Relaxed structures: Pm-3m TmMg(100) on F-43m NbFeSb(100)

5 cells of TmMg(100) on 4 of NbFeSb(100), with [02-1] along [01-1]; the film is strained by +0.1% and +0.1% in the plane and +0.0% along its normal. The learned potential PET-MAD placed the film on the substrate, for up to three pairs of terminations. DFT then relaxed up to 6 Å on each side of the interface, with the rest of the substrate held and the rest of the film rigid, and the same atoms of each slab alone.

The interface (32 Fe, 20 Mg, 32 Nb, 32 Sb and 20 Tm atoms), relaxed in r2SCAN+rVV10:
136
Lattice="0 8.3583 0 -8.3583 0 0 0 0 51.84" pbc="T T F"
Fe -6.27 4.177 6.777
Fe -2.091 8.356 6.777
Sb -8.136 0.003 7.777
Sb -4.406 0.002 7.777
Sb -3.957 4.183 7.777
Sb -0.227 4.181 7.777
Nb -2.094 1.888 8.097
Nb -6.269 2.289 8.094
Nb -6.273 6.068 8.097
Nb -2.09 6.468 8.094
Fe -4.179 2.089 9.456
Fe -0.003 2.09 9.456
Fe -4.182 6.269 9.456
Fe 0 6.269 9.456
Nb -8.353 0 10.868
Nb -4.186 0 10.87
Nb -4.173 4.179 10.868
Nb -0.007 4.179 10.87
Sb -6.27 2.095 10.954
Sb -2.089 2.086 10.955
Sb -6.268 6.265 10.955
Sb -2.091 6.274 10.954
Fe -6.269 0 12.393
Fe -2.09 0 12.393
Fe -6.269 4.179 12.393
Fe -2.09 4.179 12.393
Sb -4.179 0 13.871
Sb 0 0 13.871
Nb -6.269 2.09 13.871
Nb -2.09 2.09 13.871
Sb -4.179 4.179 13.871
Sb 0 4.179 13.871
Nb -6.269 6.269 13.871
Nb -2.09 6.269 13.871
Fe -4.179 2.09 15.349
Fe 0 2.09 15.349
Fe -4.179 6.269 15.349
Fe 0 6.269 15.349
Nb -4.179 0 16.826
Nb 0 0 16.826
Sb -6.269 2.09 16.826
Sb -2.09 2.09 16.826
Nb -4.179 4.179 16.826
Nb 0 4.179 16.826
Sb -6.269 6.269 16.826
Sb -2.09 6.269 16.826
Fe -6.269 0 18.304
Fe -2.09 0 18.304
Fe -6.269 4.179 18.304
Fe -2.09 4.179 18.304
Sb -4.179 0 19.781
Sb 0 0 19.781
Nb -6.269 2.09 19.781
Nb -2.09 2.09 19.781
Sb -4.179 4.179 19.781
Sb 0 4.179 19.781
Nb -6.269 6.269 19.781
Nb -2.09 6.269 19.781
Fe -4.179 2.09 21.259
Fe 0 2.09 21.259
Fe -4.179 6.269 21.259
Fe 0 6.269 21.259
Nb -4.179 0 22.736
Nb 0 0 22.736
Sb -6.269 2.09 22.736
Sb -2.09 2.09 22.736
Nb -4.179 4.179 22.736
Nb 0 4.179 22.736
Sb -6.269 6.269 22.736
Sb -2.09 6.269 22.736
Fe -6.269 0 24.214
Fe -2.09 0 24.214
Fe -6.269 4.179 24.214
Fe -2.09 4.179 24.214
Sb -8.351 4.2 25.643
Sb -0.007 8.339 25.643
Nb -6.276 2.086 25.66
Nb -2.082 2.094 25.66
Sb -4.184 4.194 25.691
Sb -4.174 8.344 25.691
Nb -6.269 6.273 25.8
Nb -2.09 6.266 25.8
Fe 0 2.09 27.04
Fe -4.179 2.09 27.164
Fe 0 6.269 27.211
Fe -4.179 6.269 27.303
Nb -0.122 4.191 28.537
Nb -8.236 8.348 28.537
Nb -4.409 0.053 28.621
Sb -2.062 1.935 28.559
Sb -6.296 2.246 28.559
Nb -3.949 4.128 28.621
Sb -6.249 6.075 28.98
Sb -2.109 6.463 28.98
Fe -6.573 0.124 30.039
Fe -1.784 4.057 30.038
Tm -1.726 1.017 31.238
Tm -6.631 3.161 31.24
Tm 0 6.268 31.261
Tm -3.328 4.748 31.67
Tm -5.029 7.79 31.67
Mg -7.53 0.522 33.116
Mg -0.827 3.656 33.117
Mg -4.178 2.089 33.337
Mg -5.903 5.361 33.463
Mg -2.453 7.176 33.463
Tm -1.645 1.302 35.147
Tm -6.711 2.876 35.147
Tm -8.357 6.268 35.119
Tm -3.303 4.605 35.167
Tm -5.053 7.932 35.167
Mg -7.521 0.417 36.952
Mg -4.178 2.089 36.952
Mg -0.835 3.761 36.952
Mg -5.85 5.432 36.952
Mg -2.506 7.104 36.952
Tm -1.67 1.253 38.821
Tm -6.685 2.925 38.821
Tm -3.342 4.596 38.821
Tm -8.357 6.268 38.821
Tm -5.014 7.94 38.821
Mg -7.519 0.417 40.729
Mg -4.175 2.089 40.729
Mg -0.832 3.76 40.729
Mg -5.847 5.432 40.729
Mg -2.504 7.104 40.729
Tm -1.67 1.252 42.678
Tm -6.685 2.923 42.678
Tm -3.341 4.595 42.678
Tm -8.356 6.266 42.678
Tm -5.013 7.938 42.678
Mg -7.518 0.416 44.67
Mg -4.175 2.087 44.67
Mg -0.832 3.759 44.67
Mg -5.846 5.431 44.67
Mg -2.503 7.102 44.67

The slab of F-43m NbFeSb(100) alone (32 Fe, 32 Nb and 32 Sb atoms), relaxed in r2SCAN+rVV10:
96
Lattice="0 8.3583 0 -8.3583 0 0 0 0 38.4" pbc="T T F"
Fe -6.27 4.177 7.668
Fe -2.091 8.356 7.668
Sb -8.136 0.003 8.669
Sb -4.406 0.002 8.669
Sb -3.957 4.183 8.669
Sb -0.227 4.181 8.669
Nb -2.094 1.888 8.989
Nb -6.269 2.289 8.986
Nb -6.273 6.068 8.989
Nb -2.09 6.468 8.986
Fe -4.179 2.089 10.348
Fe -0.003 2.09 10.348
Fe -4.182 6.269 10.348
Fe 0 6.269 10.348
Nb -8.353 0 11.76
Nb -4.186 0 11.761
Sb -6.27 2.095 11.846
Sb -2.089 2.086 11.847
Nb -4.173 4.179 11.76
Nb -0.007 4.179 11.761
Sb -6.268 6.265 11.847
Sb -2.091 6.274 11.846
Fe -6.269 0 13.285
Fe -2.09 0 13.285
Fe -6.269 4.179 13.285
Fe -2.09 4.179 13.285
Sb -4.179 0 14.763
Sb 0 0 14.763
Nb -6.269 2.09 14.763
Nb -2.09 2.09 14.763
Sb -4.179 4.179 14.763
Sb 0 4.179 14.763
Nb -6.269 6.269 14.763
Nb -2.09 6.269 14.763
Fe -4.179 2.09 16.24
Fe 0 2.09 16.24
Fe -4.179 6.269 16.24
Fe 0 6.269 16.24
Nb -4.179 0 17.718
Nb 0 0 17.718
Sb -6.269 2.09 17.718
Sb -2.09 2.09 17.718
Nb -4.179 4.179 17.718
Nb 0 4.179 17.718
Sb -6.269 6.269 17.718
Sb -2.09 6.269 17.718
Fe -6.269 0 19.195
Fe -2.09 0 19.195
Fe -6.269 4.179 19.195
Fe -2.09 4.179 19.195
Sb -4.179 0 20.673
Sb 0 0 20.673
Nb -6.269 2.09 20.673
Nb -2.09 2.09 20.673
Sb -4.179 4.179 20.673
Sb 0 4.179 20.673
Nb -6.269 6.269 20.673
Nb -2.09 6.269 20.673
Fe -4.179 2.09 22.151
Fe 0 2.09 22.151
Fe -4.179 6.269 22.151
Fe 0 6.269 22.151
Nb -4.179 0 23.628
Nb 0 0 23.628
Sb -6.269 2.09 23.628
Sb -2.09 2.09 23.628
Nb -4.179 4.179 23.628
Nb 0 4.179 23.628
Sb -6.269 6.269 23.628
Sb -2.09 6.269 23.628
Fe -6.269 0 25.106
Fe -2.09 0 25.106
Fe -6.269 4.179 25.106
Fe -2.09 4.179 25.106
Sb -4.172 0.001 26.549
Sb -0.007 0.001 26.548
Sb -8.352 4.18 26.549
Sb -4.186 4.18 26.548
Nb -6.269 2.087 26.62
Nb -2.089 2.094 26.62
Nb -6.269 6.273 26.62
Nb -2.09 6.266 26.62
Fe -4.179 2.091 28.039
Fe 0 2.09 28.039
Fe -4.179 6.269 28.039
Fe 0 6.27 28.039
Nb -8.197 0.003 29.436
Nb -4.34 0.003 29.437
Nb -4.018 4.182 29.436
Nb -0.161 4.182 29.437
Sb -2.089 1.897 29.664
Sb -6.269 2.286 29.663
Sb -6.269 6.077 29.664
Sb -2.09 6.465 29.663
Fe -6.267 0.002 30.669
Fe -2.088 4.181 30.669

The strained slab of Pm-3m TmMg(100) alone (20 Mg and 20 Tm atoms), relaxed in r2SCAN+rVV10:
40
Lattice="0 8.3583 0 -8.3583 0 0 0 0 26.88" pbc="T T F"
Tm -1.672 1.256 7.067
Tm -6.687 2.928 7.067
Tm -3.344 4.6 7.067
Tm -0.001 6.271 7.067
Tm -5.016 7.943 7.067
Mg -7.523 0.421 8.822
Mg -4.18 2.092 8.822
Mg -0.836 3.764 8.822
Mg -5.851 5.436 8.822
Mg -2.508 7.107 8.822
Tm -1.672 1.256 10.637
Tm -6.687 2.928 10.637
Tm -3.344 4.6 10.637
Tm -0.001 6.271 10.637
Tm -5.016 7.943 10.637
Mg -7.523 0.42 12.458
Mg -4.18 2.092 12.458
Mg -0.836 3.764 12.458
Mg -5.851 5.436 12.458
Mg -2.508 7.107 12.458
Tm -1.672 1.256 14.327
Tm -6.687 2.928 14.327
Tm -3.344 4.6 14.327
Tm -0.001 6.271 14.327
Tm -5.016 7.943 14.327
Mg -7.521 0.42 16.235
Mg -4.177 2.092 16.235
Mg -0.834 3.763 16.235
Mg -5.849 5.435 16.235
Mg -2.506 7.107 16.235
Tm -1.671 1.255 18.184
Tm -6.686 2.926 18.184
Tm -3.343 4.598 18.184
Tm 0 6.27 18.184
Tm -5.015 7.941 18.184
Mg -7.52 0.419 20.176
Mg -4.177 2.091 20.176
Mg -0.833 3.762 20.176
Mg -5.848 5.434 20.176
Mg -2.505 7.106 20.176

The interface (32 Fe, 20 Mg, 32 Nb, 32 Sb and 20 Tm atoms), relaxed in r2SCAN+rVV10:
136
Lattice="0 8.3583 0 -8.3583 0 0 0 0 51.2" pbc="T T F"
Fe -6.27 4.177 6.711
Fe -2.091 8.356 6.711
Sb -8.136 0.003 7.712
Sb -4.406 0.002 7.712
Sb -3.957 4.183 7.712
Sb -0.227 4.181 7.712
Nb -2.094 1.888 8.032
Nb -6.269 2.289 8.029
Nb -6.273 6.068 8.032
Nb -2.09 6.468 8.029
Fe -4.179 2.089 9.391
Fe -0.003 2.09 9.39
Fe -4.182 6.269 9.39
Fe 0 6.269 9.391
Nb -8.353 0 10.803
Nb -4.186 0 10.804
Nb -4.173 4.179 10.803
Nb -0.007 4.179 10.804
Sb -6.27 2.095 10.889
Sb -2.089 2.086 10.89
Sb -6.268 6.265 10.89
Sb -2.091 6.274 10.889
Fe -6.269 0 12.328
Fe -2.09 0 12.328
Fe -6.269 4.179 12.328
Fe -2.09 4.179 12.328
Sb -4.179 0 13.806
Sb 0 0 13.806
Nb -6.269 2.09 13.806
Nb -2.09 2.09 13.806
Sb -4.179 4.179 13.806
Sb 0 4.179 13.806
Nb -6.269 6.269 13.806
Nb -2.09 6.269 13.806
Fe -4.179 2.09 15.283
Fe 0 2.09 15.283
Fe -4.179 6.269 15.283
Fe 0 6.269 15.283
Nb -4.179 0 16.761
Nb 0 0 16.761
Sb -6.269 2.09 16.761
Sb -2.09 2.09 16.761
Nb -4.179 4.179 16.761
Nb 0 4.179 16.761
Sb -6.269 6.269 16.761
Sb -2.09 6.269 16.761
Fe -6.269 0 18.238
Fe -2.09 0 18.238
Fe -6.269 4.179 18.238
Fe -2.09 4.179 18.238
Sb -4.179 0 19.716
Sb 0 0 19.716
Nb -6.269 2.09 19.716
Nb -2.09 2.09 19.716
Sb -4.179 4.179 19.716
Sb 0 4.179 19.716
Nb -6.269 6.269 19.716
Nb -2.09 6.269 19.716
Fe -4.179 2.09 21.193
Fe 0 2.09 21.193
Fe -4.179 6.269 21.193
Fe 0 6.269 21.193
Nb -4.179 0 22.671
Nb 0 0 22.671
Sb -6.269 2.09 22.671
Sb -2.09 2.09 22.671
Nb -4.179 4.179 22.671
Nb 0 4.179 22.671
Sb -6.269 6.269 22.671
Sb -2.09 6.269 22.671
Fe -6.269 0 24.148
Fe -2.09 0 24.148
Fe -6.269 4.179 24.148
Fe -2.09 4.179 24.148
Sb -8.357 0.001 25.595
Sb -4.183 0 25.635
Nb -6.268 2.098 25.644
Nb -2.09 2.09 25.603
Sb -8.355 4.188 25.61
Sb -4.184 4.182 25.645
Nb -2.092 6.274 25.639
Nb -6.272 6.269 25.658
Fe -8.342 2.094 27.056
Fe -4.202 2.09 27.12
Fe -8.355 6.282 27.075
Fe -4.189 6.266 27.15
Nb -8.314 0.08 28.517
Sb -2.105 2.03 28.509
Nb -4.058 4.185 28.631
Nb -0.069 4.197 28.55
Sb -2.054 6.391 28.614
Nb -4.274 8.327 28.603
Sb -6.271 2.179 28.661
Sb -6.296 6.183 28.689
Fe -6.409 0.011 29.939
Fe -1.932 4.175 29.949
Mg -6.426 4.032 30.855
Mg -0.025 6.793 30.965
Mg -1.579 1.72 31.144
Mg -3.459 5.837 31.121
Mg -4.482 0.404 31.483
Tm -7.293 1.068 32.666
Tm -3.944 3.131 32.802
Tm -0.8 4.454 32.795
Tm -5.812 6.335 33.034
Tm -2.247 7.838 33.26
Mg -4.846 0.493 34.74
Mg -6.547 3.695 34.729
Mg -1.491 2.074 34.785
Mg -3.216 5.395 34.849
Mg -8.185 7.034 34.861
Tm -7.368 1.235 36.626
Tm -4.025 2.906 36.626
Tm -0.682 4.578 36.626
Tm -5.697 6.25 36.626
Tm -2.353 7.921 36.626
Mg -4.861 0.399 38.495
Mg -1.518 2.07 38.495
Mg -6.532 3.742 38.495
Mg -3.189 5.414 38.495
Mg -8.204 7.085 38.495
Tm -7.372 1.234 40.436
Tm -4.029 2.906 40.436
Tm -0.685 4.577 40.436
Tm -5.7 6.249 40.436
Tm -2.357 7.921 40.436
Mg -4.859 0.401 42.367
Mg -1.516 2.072 42.367
Mg -6.531 3.744 42.367
Mg -3.187 5.416 42.367
Mg -8.202 7.087 42.367
Tm -7.367 1.233 44.247
Tm -4.024 2.905 44.247
Tm -0.681 4.576 44.247
Tm -5.696 6.248 44.247
Tm -2.352 7.92 44.247

The strained slab of Pm-3m TmMg(100) alone (20 Mg and 20 Tm atoms), relaxed in r2SCAN+rVV10:
40
Lattice="0 8.3583 0 -8.3583 0 0 0 0 26.88" pbc="T T F"
Mg -4.856 0.403 6.862
Mg -1.514 2.077 6.862
Mg -6.529 3.748 6.862
Mg -3.185 5.419 6.862
Mg -8.2 7.09 6.862
Tm -7.364 1.24 8.859
Tm -4.022 2.911 8.86
Tm -0.677 4.583 8.86
Tm -5.693 6.255 8.86
Tm -2.349 7.927 8.86
Mg -4.857 0.404 10.729
Mg -1.514 2.076 10.729
Mg -6.529 3.747 10.729
Mg -3.185 5.419 10.729
Mg -8.2 7.091 10.729
Tm -7.365 1.24 12.557
Tm -4.021 2.912 12.557
Tm -0.678 4.583 12.557
Tm -5.693 6.255 12.557
Tm -2.35 7.927 12.557
Mg -4.857 0.404 14.426
Mg -1.514 2.076 14.426
Mg -6.529 3.747 14.426
Mg -3.186 5.419 14.426
Mg -8.2 7.091 14.426
Tm -7.368 1.239 16.367
Tm -4.025 2.911 16.367
Tm -0.682 4.583 16.367
Tm -5.697 6.254 16.367
Tm -2.353 7.926 16.367
Mg -4.855 0.406 18.299
Mg -1.512 2.078 18.299
Mg -6.527 3.749 18.299
Mg -3.184 5.421 18.299
Mg -8.199 7.093 18.299
Tm -7.364 1.238 20.178
Tm -4.02 2.91 20.178
Tm -0.677 4.582 20.178
Tm -5.692 6.253 20.178
Tm -2.349 7.925 20.178
